Relaxed structures: Cmcm Zr3AlN(001) on I-42m Cu2ZnSiTe4(001)

7 cells of Zr3AlN(001) on 4 of Cu2ZnSiTe4(001), with [010] along [100]; the film is strained by +3.3% and +1.2% in the plane and −1.6% along its normal. The learned potential PET-MAD placed the film on the substrate, for up to three pairs of terminations. DFT then relaxed up to 6 Å on each side of the interface, with the rest of the substrate held and the rest of the film rigid, and the same atoms of each slab alone.

The interface (21 Al, 32 Cu, 21 N, 16 Si, 64 Te, 16 Zn and 63 Zr atoms), relaxed in r2SCAN+rVV10:
233
Lattice="-11.9041 0 0 -5.952 -11.9041 0 0 0 48" pbc="T T F"
Cu -14.896 -11.869 6.549
Cu -8.944 -11.869 6.549
Cu -8.944 -5.917 6.549
Cu -2.992 -5.917 6.549
Te -13.102 -10.296 6.685
Te -7.15 -10.296 6.685
Te -10.686 -7.547 6.686
Te -4.734 -7.547 6.686
Te -13.102 -4.344 6.685
Te -7.15 -4.344 6.685
Te -10.686 -1.595 6.686
Te -4.734 -1.595 6.686
Zn -14.882 -8.935 8.187
Zn -8.93 -8.935 8.187
Zn -8.93 -2.983 8.187
Zn -2.978 -2.983 8.187
Si -11.908 -5.953 8.26
Si -5.956 -5.953 8.26
Si -5.956 -0.001 8.26
Si -0.004 -0.001 8.26
Te -16.396 -10.467 9.787
Te -10.444 -10.467 9.787
Te -13.369 -7.39 9.784
Te -7.417 -7.39 9.784
Te -10.444 -4.515 9.787
Te -4.492 -4.515 9.787
Te -7.417 -1.438 9.784
Te -1.465 -1.438 9.784
Cu -11.904 -8.928 11.214
Cu -5.952 -8.928 11.214
Cu -8.928 -5.952 11.214
Cu -2.976 -5.952 11.214
Cu -11.904 -2.976 11.214
Cu -5.952 -2.976 11.214
Cu -8.928 0 11.214
Cu -2.976 0 11.214
Te -13.44 -10.368 12.64
Te -7.488 -10.368 12.64
Te -10.368 -7.488 12.64
Te -4.416 -7.488 12.64
Te -13.44 -4.416 12.64
Te -7.488 -4.416 12.64
Te -10.368 -1.536 12.64
Te -4.416 -1.536 12.64
Si -14.88 -8.928 14.176
Si -8.928 -8.928 14.176
Zn -11.904 -5.952 14.176
Zn -5.952 -5.952 14.176
Si -8.928 -2.976 14.176
Si -2.976 -2.976 14.176
Zn -5.952 0 14.176
Zn 0 0 14.176
Te -16.32 -10.368 15.712
Te -10.368 -10.368 15.712
Te -13.44 -7.488 15.712
Te -7.488 -7.488 15.712
Te -10.368 -4.416 15.712
Te -4.416 -4.416 15.712
Te -7.488 -1.536 15.712
Te -1.536 -1.536 15.712
Cu -11.904 -8.928 17.137
Cu -5.952 -8.928 17.137
Cu -8.928 -5.952 17.137
Cu -2.976 -5.952 17.137
Cu -11.904 -2.976 17.137
Cu -5.952 -2.976 17.137
Cu -8.928 0 17.137
Cu -2.976 0 17.137
Te -13.344 -10.464 18.562
Te -7.392 -10.464 18.562
Te -10.464 -7.392 18.562
Te -4.512 -7.392 18.562
Te -13.344 -4.512 18.562
Te -7.392 -4.512 18.562
Te -10.464 -1.44 18.562
Te -4.512 -1.44 18.562
Zn -14.88 -8.928 20.099
Zn -8.928 -8.928 20.099
Si -11.904 -5.952 20.099
Si -5.952 -5.952 20.099
Zn -8.928 -2.976 20.099
Zn -2.976 -2.976 20.099
Si -5.952 0 20.099
Si 0 0 20.099
Te -16.416 -10.464 21.635
Te -10.464 -10.464 21.635
Te -13.344 -7.392 21.635
Te -7.392 -7.392 21.635
Te -10.464 -4.512 21.635
Te -4.512 -4.512 21.635
Te -7.392 -1.44 21.635
Te -1.44 -1.44 21.635
Cu -11.904 -8.928 23.06
Cu -5.952 -8.928 23.06
Cu -8.928 -5.952 23.06
Cu -2.976 -5.952 23.06
Cu -11.904 -2.976 23.06
Cu -5.952 -2.976 23.06
Cu -8.928 0 23.06
Cu -2.976 0 23.06
Te -4.48 -1.49 24.315
Te -7.372 -10.501 24.472
Te -13.545 -10.259 24.453
Te -10.151 -7.668 24.532
Te -4.516 -7.312 24.531
Te -13.47 -4.424 24.534
Te -7.519 -4.413 24.518
Te -10.243 -1.618 24.622
Zn -11.753 -11.684 25.727
Zn -11.735 -6.017 25.754
Si -2.664 -2.399 25.942
Si -14.936 -8.738 26.01
Zn -11.759 -0.046 26.025
Zn -5.668 -5.448 26.055
Si -8.411 -8.921 26.236
Si -8.715 -2.966 26.339
Te -10.036 -10.548 27.315
Te -16.591 -9.966 27.519
Te -10.475 -4.544 27.494
Te -4.548 -3.437 27.495
Te -13.283 -7.498 27.701
Te -13.167 -11.853 28.141
Cu -7.001 -8.977 28.177
Cu -7.22 -2.721 28.16
Te -6.872 -6.28 28.331
Te -0.948 -1.225 28.278
Cu -12.998 -4.498 28.371
Cu -12.051 -9.531 28.566
Zr -8.617 -11.361 29.889
Zr -14.605 -9.752 29.876
Zr -8.67 -4.61 29.92
Zr -2.724 -2.928 29.945
Zr -8.673 -8.021 30.01
Zr -14.589 -6.245 29.988
Zr -8.679 -1.314 30.066
N -4.073 -7.996 30.422
N -10.078 -6.335 30.423
N -4.101 -1.179 30.379
N -16.006 -11.475 30.474
N -10.019 -9.67 30.462
N -4.119 -4.67 30.502
N -10.085 -2.905 30.478
Zr -5.596 -2.935 30.512
Zr -5.558 -9.732 30.638
Zr -11.538 -4.622 30.647
Zr -11.496 -11.391 30.664
Zr -11.532 -7.977 30.827
Zr -5.535 -6.36 30.83
Zr -11.524 -1.204 30.847
Al -7.179 -11.382 32.518
Al -13.096 -9.745 32.521
Al -7.161 -8.059 32.546
Al -13.125 -6.268 32.537
Al -7.135 -4.578 32.51
Al -13.126 -2.936 32.53
Al -7.101 -1.237 32.511
Zr -15.42 -11.389 32.62
Zr -9.524 -9.712 32.626
Zr -15.409 -8.058 32.609
Zr -9.486 -6.3 32.612
Zr -3.577 -4.579 32.63
Zr -9.512 -2.959 32.641
Zr -3.577 -1.218 32.571
Zr -11.578 -11.419 34.379
Zr -5.625 -9.719 34.383
Zr -11.593 -8.003 34.368
Zr -5.634 -6.321 34.379
Zr -11.581 -4.615 34.393
Zr -5.624 -2.908 34.402
Zr -11.59 -1.206 34.369
N -16.055 -11.416 34.805
N -10.103 -9.715 34.805
N -4.151 -8.015 34.805
N -10.103 -6.314 34.805
N -4.151 -4.614 34.805
N -10.103 -2.913 34.805
N -4.151 -1.213 34.805
Zr -8.619 -11.415 35.207
Zr -14.571 -9.714 35.207
Zr -8.619 -8.014 35.207
Zr -14.571 -6.313 35.207
Zr -8.619 -4.613 35.207
Zr -2.667 -2.912 35.207
Zr -8.619 -1.212 35.207
Zr -16.631 -11.413 37.014
Al -13.018 -11.415 36.991
Zr -10.68 -9.712 37.014
Al -7.066 -9.714 36.991
Al -13.018 -8.014 36.991
Zr -4.728 -8.011 37.014
Zr -10.68 -6.311 37.014
Al -7.066 -6.313 36.991
Al -13.018 -4.613 36.991
Zr -4.728 -4.61 37.014
Zr -10.68 -2.91 37.014
Al -7.066 -2.912 36.991
Zr -4.728 -1.209 37.014
Al -1.114 -1.211 36.991
Zr -8.612 -11.414 38.808
Zr -14.564 -9.713 38.808
Zr -8.612 -8.013 38.808
Zr -14.564 -6.312 38.808
Zr -8.612 -4.612 38.808
Zr -2.659 -2.911 38.808
Zr -8.612 -1.21 38.808
N -16.04 -11.412 39.185
N -10.088 -9.712 39.185
N -4.136 -8.011 39.185
N -10.088 -6.311 39.185
N -4.136 -4.61 39.185
N -10.088 -2.909 39.185
N -4.136 -1.209 39.185
Zr -11.613 -11.413 39.602
Zr -5.66 -9.712 39.602
Zr -11.613 -8.012 39.602
Zr -5.66 -6.311 39.602
Zr -11.612 -4.611 39.602
Zr -5.66 -2.91 39.602
Zr -11.613 -1.21 39.602
Zr -15.53 -11.414 41.293
Zr -9.578 -9.713 41.293
Zr -15.53 -8.012 41.293
Zr -9.578 -6.312 41.293
Zr -3.626 -4.611 41.293
Zr -9.578 -2.911 41.293
Zr -3.626 -1.21 41.293
Al -7.154 -11.416 41.464
Al -13.106 -9.716 41.464
Al -7.154 -8.015 41.464
Al -13.106 -6.315 41.464
Al -7.154 -4.614 41.464
Al -13.106 -2.914 41.464
Al -7.154 -1.213 41.464

The strained slab of Cmcm Zr3AlN(001) alone (21 Al, 21 N and 63 Zr atoms), relaxed in r2SCAN+rVV10:
105
Lattice="-11.9041 0 0 -5.952 -11.9041 0 0 0 25.6" pbc="T T F"
Zr -8.606 -11.423 7.105
Zr -14.558 -9.723 7.105
Zr -8.606 -8.022 7.105
Zr -14.558 -6.322 7.105
Zr -8.606 -4.621 7.105
Zr -2.654 -2.92 7.105
Zr -8.606 -1.22 7.105
N -15.99 -11.427 7.328
N -10.038 -9.726 7.327
N -4.086 -8.025 7.328
N -10.038 -6.325 7.328
N -4.086 -4.624 7.328
N -10.038 -2.923 7.328
N -4.086 -1.223 7.327
Zr -11.517 -11.425 7.791
Zr -5.565 -9.725 7.792
Zr -11.517 -8.024 7.792
Zr -5.565 -6.324 7.792
Zr -11.516 -4.623 7.792
Zr -5.565 -2.923 7.792
Zr -11.517 -1.222 7.792
Zr -15.476 -11.428 9.622
Al -7.154 -11.427 9.581
Al -13.105 -9.726 9.58
Zr -9.525 -9.727 9.622
Zr -15.477 -8.026 9.622
Al -7.154 -8.026 9.581
Al -13.106 -6.325 9.581
Zr -9.525 -6.326 9.622
Al -7.154 -4.625 9.581
Zr -3.573 -4.625 9.622
Al -13.106 -2.924 9.581
Zr -9.524 -2.925 9.622
Al -7.154 -1.223 9.581
Zr -3.573 -1.224 9.622
Zr -11.594 -11.426 11.418
Zr -5.642 -9.725 11.418
Zr -11.594 -8.024 11.419
Zr -5.642 -6.324 11.418
Zr -11.594 -4.623 11.418
Zr -5.642 -2.923 11.418
Zr -11.594 -1.222 11.418
N -16.061 -11.426 11.821
N -10.109 -9.725 11.821
N -4.157 -8.025 11.821
N -10.109 -6.324 11.821
N -4.157 -4.624 11.821
N -10.109 -2.923 11.821
N -4.157 -1.222 11.821
Zr -8.625 -11.425 12.224
Zr -14.577 -9.724 12.224
Zr -8.625 -8.024 12.224
Zr -14.577 -6.323 12.224
Zr -8.625 -4.623 12.224
Zr -2.673 -2.922 12.224
Zr -8.625 -1.222 12.224
Zr -16.637 -11.423 14.03
Al -13.024 -11.425 14.008
Zr -10.685 -9.722 14.03
Al -7.072 -9.724 14.008
Al -13.024 -8.024 14.008
Zr -4.733 -8.021 14.03
Zr -10.685 -6.321 14.03
Al -7.072 -6.323 14.008
Al -13.024 -4.623 14.008
Zr -4.733 -4.62 14.03
Zr -10.685 -2.92 14.03
Al -7.072 -2.922 14.008
Zr -4.733 -1.219 14.03
Al -1.12 -1.221 14.008
Zr -8.617 -11.424 15.824
Zr -14.569 -9.723 15.824
Zr -8.617 -8.023 15.824
Zr -14.57 -6.322 15.824
Zr -8.617 -4.622 15.824
Zr -2.665 -2.921 15.824
Zr -8.618 -1.22 15.824
N -16.046 -11.422 16.201
N -10.094 -9.722 16.201
N -4.142 -8.021 16.201
N -10.094 -6.321 16.201
N -4.142 -4.62 16.201
N -10.094 -2.919 16.201
N -4.142 -1.219 16.201
Zr -11.618 -11.423 16.618
Zr -5.666 -9.722 16.618
Zr -11.618 -8.022 16.618
Zr -5.666 -6.321 16.618
Zr -11.618 -4.621 16.618
Zr -5.666 -2.92 16.618
Zr -11.618 -1.22 16.618
Zr -15.536 -11.424 18.31
Zr -9.584 -9.723 18.31
Zr -15.536 -8.022 18.31
Zr -9.584 -6.322 18.31
Zr -3.632 -4.621 18.31
Zr -9.584 -2.921 18.31
Zr -3.632 -1.22 18.31
Al -7.16 -11.426 18.481
Al -13.112 -9.726 18.481
Al -7.16 -8.025 18.481
Al -13.112 -6.325 18.481
Al -7.16 -4.624 18.481
Al -13.112 -2.924 18.481
Al -7.16 -1.223 18.481

The interface (21 Al, 32 Cu, 21 N, 16 Si, 64 Te, 16 Zn and 63 Zr atoms), relaxed in r2SCAN+rVV10:
233
Lattice="-11.9041 0 0 -5.952 -11.9041 0 0 0 48" pbc="T T F"
Cu -14.896 -11.869 6.576
Cu -8.944 -11.869 6.576
Cu -8.944 -5.917 6.576
Cu -2.992 -5.917 6.576
Te -13.102 -10.296 6.712
Te -7.15 -10.296 6.712
Te -10.686 -7.547 6.713
Te -4.734 -7.547 6.713
Te -13.102 -4.344 6.712
Te -7.15 -4.344 6.712
Te -10.686 -1.595 6.713
Te -4.734 -1.595 6.713
Zn -14.882 -8.935 8.214
Zn -8.93 -8.935 8.214
Zn -8.93 -2.983 8.214
Zn -2.978 -2.983 8.214
Si -11.908 -5.953 8.286
Si -5.956 -5.953 8.286
Si -5.956 -0.001 8.286
Si -0.004 -0.001 8.286
Te -16.396 -10.467 9.814
Te -10.444 -10.467 9.814
Te -13.369 -7.39 9.811
Te -7.417 -7.39 9.811
Te -10.444 -4.515 9.814
Te -4.492 -4.515 9.814
Te -7.417 -1.438 9.811
Te -1.465 -1.438 9.811
Cu -11.904 -8.928 11.241
Cu -5.952 -8.928 11.241
Cu -8.928 -5.952 11.241
Cu -2.976 -5.952 11.241
Cu -11.904 -2.976 11.241
Cu -5.952 -2.976 11.241
Cu -8.928 0 11.241
Cu -2.976 0 11.241
Te -13.44 -10.368 12.667
Te -7.488 -10.368 12.667
Te -10.368 -7.488 12.667
Te -4.416 -7.488 12.667
Te -13.44 -4.416 12.667
Te -7.488 -4.416 12.667
Te -10.368 -1.536 12.667
Te -4.416 -1.536 12.667
Si -14.88 -8.928 14.203
Si -8.928 -8.928 14.203
Zn -11.904 -5.952 14.203
Zn -5.952 -5.952 14.203
Si -8.928 -2.976 14.203
Si -2.976 -2.976 14.203
Zn -5.952 0 14.203
Zn 0 0 14.203
Te -16.32 -10.368 15.739
Te -10.368 -10.368 15.739
Te -13.44 -7.488 15.739
Te -7.488 -7.488 15.739
Te -10.368 -4.416 15.739
Te -4.416 -4.416 15.739
Te -7.488 -1.536 15.739
Te -1.536 -1.536 15.739
Cu -11.904 -8.928 17.164
Cu -5.952 -8.928 17.164
Cu -8.928 -5.952 17.164
Cu -2.976 -5.952 17.164
Cu -11.904 -2.976 17.164
Cu -5.952 -2.976 17.164
Cu -8.928 0 17.164
Cu -2.976 0 17.164
Te -13.344 -10.464 18.589
Te -7.392 -10.464 18.589
Te -10.464 -7.392 18.589
Te -4.512 -7.392 18.589
Te -13.344 -4.512 18.589
Te -7.392 -4.512 18.589
Te -10.464 -1.44 18.589
Te -4.512 -1.44 18.589
Zn -14.88 -8.928 20.125
Zn -8.928 -8.928 20.125
Si -11.904 -5.952 20.125
Si -5.952 -5.952 20.125
Zn -8.928 -2.976 20.125
Zn -2.976 -2.976 20.125
Si -5.952 0 20.125
Si 0 0 20.125
Te -16.416 -10.464 21.661
Te -10.464 -10.464 21.661
Te -13.344 -7.392 21.661
Te -7.392 -7.392 21.661
Te -10.464 -4.512 21.661
Te -4.512 -4.512 21.661
Te -7.392 -1.44 21.661
Te -1.44 -1.44 21.661
Cu -11.904 -8.928 23.087
Cu -5.952 -8.928 23.087
Cu -8.928 -5.952 23.087
Cu -2.976 -5.952 23.087
Cu -11.904 -2.976 23.087
Cu -5.952 -2.976 23.087
Cu -8.928 0 23.087
Cu -2.976 0 23.087
Te -13.357 -10.447 24.461
Te -7.494 -10.364 24.51
Te -4.418 -7.487 24.505
Te -13.391 -4.46 24.522
Te -7.437 -4.474 24.498
Te -10.36 -1.57 24.513
Te -4.414 -1.518 24.538
Te -10.414 -7.447 24.599
Si -14.705 -8.887 25.958
Si -8.857 -3.014 26.046
Si -2.912 -2.974 26.044
Zn -0.022 -0.039 25.999
Zn -11.816 -11.86 26.11
Si -8.964 -8.969 26.114
Zn -5.969 -6.042 26.081
Zn -11.825 -5.817 26.213
Te -16.278 -10.351 27.386
Te -4.552 -4.296 27.546
Te -7.605 -1.316 27.64
Te -10.423 -10.282 27.83
Te -13.443 -7.327 27.792
Te -7.733 -7.264 27.77
Te -1.621 -1.349 27.772
Te -10.373 -4.081 27.861
Cu -5.609 -2.416 29.085
Cu -5.525 -9.056 29.192
Cu -11.232 -7.687 29.203
Cu -11.212 -0.931 29.2
Al -6.769 -10.973 30.149
Zr -15.251 -10.939 30.105
Al -12.812 -9.44 30.138
Zr -9.192 -5.791 30.082
Zr -8.968 -2.449 30.139
Zr -3.316 -0.59 30.119
Zr -8.985 -9.15 30.178
Zr -15.166 -7.422 30.208
Al -12.734 -5.579 30.153
Al -6.695 -4.36 30.192
Zr -3.396 -4.092 30.21
Al -12.792 -2.64 30.154
Al -6.663 -0.423 30.22
Al -6.628 -7.223 30.295
Zr -5.296 -9.187 31.939
Zr -11.2 -7.489 31.916
Zr -5.299 -2.345 31.918
Zr -11.193 -0.762 31.934
Zr -11.109 -10.827 32.032
Zr -11.139 -4.09 31.999
Zr -5.178 -5.776 32.133
N -15.668 -10.912 32.305
N -9.638 -9.155 32.325
N -9.676 -5.804 32.315
N -9.637 -2.405 32.307
N -3.731 -0.676 32.336
N -15.616 -7.506 32.366
N -3.733 -4.051 32.385
Zr -8.183 -10.902 32.746
Zr -14.187 -9.204 32.686
Zr -8.195 -7.466 32.726
Zr -14.127 -5.786 32.741
Zr -8.201 -4.114 32.745
Zr -2.278 -2.364 32.691
Zr -8.196 -0.694 32.689
Zr -16.192 -10.906 34.54
Al -12.594 -7.511 34.544
Al -12.606 -10.882 34.556
Zr -10.222 -9.175 34.558
Al -6.638 -9.194 34.562
Zr -4.273 -7.51 34.572
Zr -10.253 -5.795 34.557
Al -6.651 -5.784 34.6
Al -12.595 -4.066 34.553
Zr -4.283 -4.06 34.571
Zr -10.211 -2.388 34.552
Al -6.65 -2.387 34.55
Zr -4.291 -0.688 34.559
Al -0.683 -0.708 34.55
Zr -8.194 -10.89 36.366
Zr -14.146 -9.19 36.366
Zr -8.194 -7.489 36.366
Zr -14.146 -5.789 36.366
Zr -8.194 -4.088 36.366
Zr -2.242 -2.388 36.366
Zr -8.194 -0.687 36.366
N -15.628 -10.89 36.763
N -9.676 -9.189 36.763
N -15.628 -7.489 36.763
N -9.676 -5.788 36.763
N -3.724 -4.088 36.763
N -9.676 -2.387 36.763
N -3.724 -0.686 36.763
Zr -11.159 -10.892 37.176
Zr -5.207 -9.191 37.176
Zr -11.159 -7.491 37.176
Zr -5.207 -5.79 37.176
Zr -11.159 -4.09 37.176
Zr -5.207 -2.389 37.176
Zr -11.159 -0.688 37.176
Zr -15.034 -10.89 38.944
Zr -9.082 -9.19 38.944
Zr -15.034 -7.489 38.944
Zr -9.082 -5.788 38.944
Zr -3.13 -4.088 38.944
Zr -9.082 -2.387 38.944
Zr -3.13 -0.687 38.944
Al -6.727 -10.893 39.004
Al -12.679 -9.192 39.004
Al -6.727 -7.492 39.004
Al -12.679 -5.791 39.004
Al -6.727 -4.09 39.004
Al -12.679 -2.39 39.004
Al -6.727 -0.689 39.004
Zr -11.094 -10.887 40.779
Zr -5.142 -9.187 40.779
Zr -11.094 -7.486 40.779
Zr -5.142 -5.786 40.779
Zr -11.094 -4.085 40.779
Zr -5.142 -2.384 40.779
Zr -11.094 -0.684 40.779
N -15.537 -10.89 41.242
N -9.585 -9.19 41.242
N -15.537 -7.489 41.242
N -9.585 -5.789 41.242
N -3.633 -4.088 41.242
N -9.585 -2.388 41.242
N -3.633 -0.687 41.242
Zr -8.188 -10.895 41.465
Zr -14.141 -9.195 41.465
Zr -8.188 -7.494 41.465
Zr -14.141 -5.794 41.465
Zr -8.188 -4.093 41.465
Zr -2.236 -2.392 41.465
Zr -8.188 -0.692 41.465

The strained slab of Cmcm Zr3AlN(001) alone (21 Al, 21 N and 63 Zr atoms), relaxed in r2SCAN+rVV10:
105
Lattice="-11.9041 0 0 -5.952 -11.9041 0 0 0 25.6" pbc="T T F"
Al -6.753 -10.914 7.1
Al -12.705 -9.217 7.099
Al -6.754 -7.51 7.1
Al -12.705 -5.809 7.1
Al -6.753 -4.116 7.099
Al -12.706 -2.41 7.1
Al -6.754 -0.704 7.1
Zr -15.103 -10.909 7.266
Zr -9.149 -9.212 7.267
Zr -15.099 -7.511 7.267
Zr -9.151 -5.807 7.266
Zr -3.198 -4.108 7.266
Zr -9.146 -2.41 7.267
Zr -3.197 -0.705 7.267
Zr -11.176 -10.91 8.964
Zr -5.226 -9.209 8.963
Zr -11.178 -7.509 8.962
Zr -5.224 -5.809 8.963
Zr -11.177 -4.107 8.963
Zr -5.226 -2.407 8.962
Zr -11.177 -0.707 8.963
N -15.598 -10.913 9.383
N -9.646 -9.212 9.383
N -15.598 -7.512 9.383
N -9.646 -5.811 9.383
N -3.694 -4.11 9.383
N -9.646 -2.41 9.383
N -3.694 -0.709 9.383
Zr -8.176 -10.911 9.777
Zr -14.128 -9.211 9.777
Zr -8.176 -7.51 9.777
Zr -14.128 -5.809 9.777
Zr -8.176 -4.109 9.777
Zr -2.224 -2.408 9.777
Zr -8.176 -0.708 9.777
Zr -16.172 -10.911 11.575
Al -12.557 -10.912 11.575
Zr -10.22 -9.21 11.575
Al -6.604 -9.21 11.574
Al -12.557 -7.51 11.574
Zr -4.268 -7.509 11.575
Zr -10.221 -5.809 11.575
Al -6.604 -5.81 11.574
Al -12.557 -4.109 11.574
Zr -4.268 -4.108 11.575
Zr -10.22 -2.408 11.575
Al -6.605 -2.409 11.574
Zr -4.268 -0.707 11.575
Al -0.652 -0.709 11.574
Zr -8.174 -10.911 13.378
Zr -14.126 -9.21 13.378
Zr -8.174 -7.51 13.378
Zr -14.126 -5.809 13.378
Zr -8.174 -4.109 13.378
Zr -2.222 -2.408 13.378
Zr -8.174 -0.708 13.378
N -15.608 -10.911 13.775
N -9.656 -9.21 13.775
N -15.609 -7.509 13.775
N -9.657 -5.809 13.775
N -3.704 -4.108 13.775
N -9.656 -2.408 13.775
N -3.704 -0.707 13.775
Zr -11.139 -10.912 14.188
Zr -5.187 -9.212 14.188
Zr -11.14 -7.511 14.188
Zr -5.187 -5.811 14.188
Zr -11.139 -4.11 14.188
Zr -5.187 -2.41 14.188
Zr -11.139 -0.709 14.188
Zr -15.015 -10.911 15.956
Al -6.707 -10.913 16.015
Al -12.66 -9.213 16.015
Zr -9.063 -9.21 15.956
Zr -15.015 -7.51 15.956
Al -6.707 -7.512 16.015
Al -12.66 -5.811 16.015
Zr -9.063 -5.809 15.956
Al -6.707 -4.111 16.015
Zr -3.111 -4.108 15.956
Al -12.66 -2.41 16.015
Zr -9.063 -2.408 15.956
Al -6.708 -0.71 16.015
Zr -3.111 -0.707 15.956
Zr -11.075 -10.908 17.791
Zr -5.123 -9.207 17.791
Zr -11.075 -7.507 17.791
Zr -5.123 -5.806 17.791
Zr -11.075 -4.106 17.791
Zr -5.123 -2.405 17.791
Zr -11.075 -0.704 17.791
N -15.518 -10.911 18.254
N -9.566 -9.21 18.254
N -15.518 -7.51 18.254
N -9.566 -5.809 18.254
N -3.614 -4.109 18.254
N -9.566 -2.408 18.254
N -3.614 -0.708 18.254
Zr -8.169 -10.916 18.477
Zr -14.121 -9.215 18.477
Zr -8.169 -7.515 18.477
Zr -14.121 -5.814 18.477
Zr -8.169 -4.114 18.477
Zr -2.217 -2.413 18.477
Zr -8.169 -0.712 18.477
